Relaxed surfaces of TaTe2 (P-62c)

Miller indices refer to the conventional cell with roughly a = 9.7 Å, c = 14.7 Å. A slab's termination, or an adsorbate's site, needn't be the most stable one. Unless it was free, the lattice is the bulk crystal's, which may come from another functional.

A (0001) slab (14 Ta and 28 Te atoms), relaxed in r2SCAN+rVV10:
42
Lattice="9.748 0 0 -4.874 8.4421 0 0 0 25.9141" pbc="T T F"
Te 0 5.628 7.443
Te 5.57 0.81 7.456
Te -0.695 2.014 7.454
Te 2.79 3.213 7.456
Te 6.262 4.419 7.456
Te 3.477 6.833 7.454
Te -2.782 8.036 7.454
Ta 0 0 9.274
Ta 3.485 1.202 9.285
Ta 6.964 2.417 9.285
Ta 0.705 3.63 9.275
Ta 4.173 4.823 9.285
Ta -2.083 6.017 9.275
Ta 1.378 7.237 9.275
Te 5.575 0.808 11.105
Te -0.679 2.02 11.084
Te 2.787 3.21 11.105
Te 6.261 4.424 11.105
Te 0 5.628 11.107
Te 3.464 6.844 11.084
Te -2.785 8.02 11.084
Te 2.089 0.422 14.831
Te 8.338 1.598 14.831
Te 4.874 2.814 14.807
Te 1.387 4.019 14.81
Te -2.087 5.232 14.81
Te 4.195 6.422 14.831
Te 0.7 7.634 14.81
Ta 0 0 16.639
Ta 6.252 1.205 16.639
Ta 2.791 2.425 16.639
Ta -0.701 3.619 16.629
Ta 5.579 4.812 16.639
Ta 2.09 6.025 16.629
Ta -1.389 7.24 16.629
Te 2.091 0.405 18.46
Te 8.351 1.608 18.46
Te 4.874 2.814 18.471
Te 1.387 4.023 18.458
Te -2.084 5.229 18.458
Te 4.179 6.428 18.46
Te 0.696 7.632 18.458
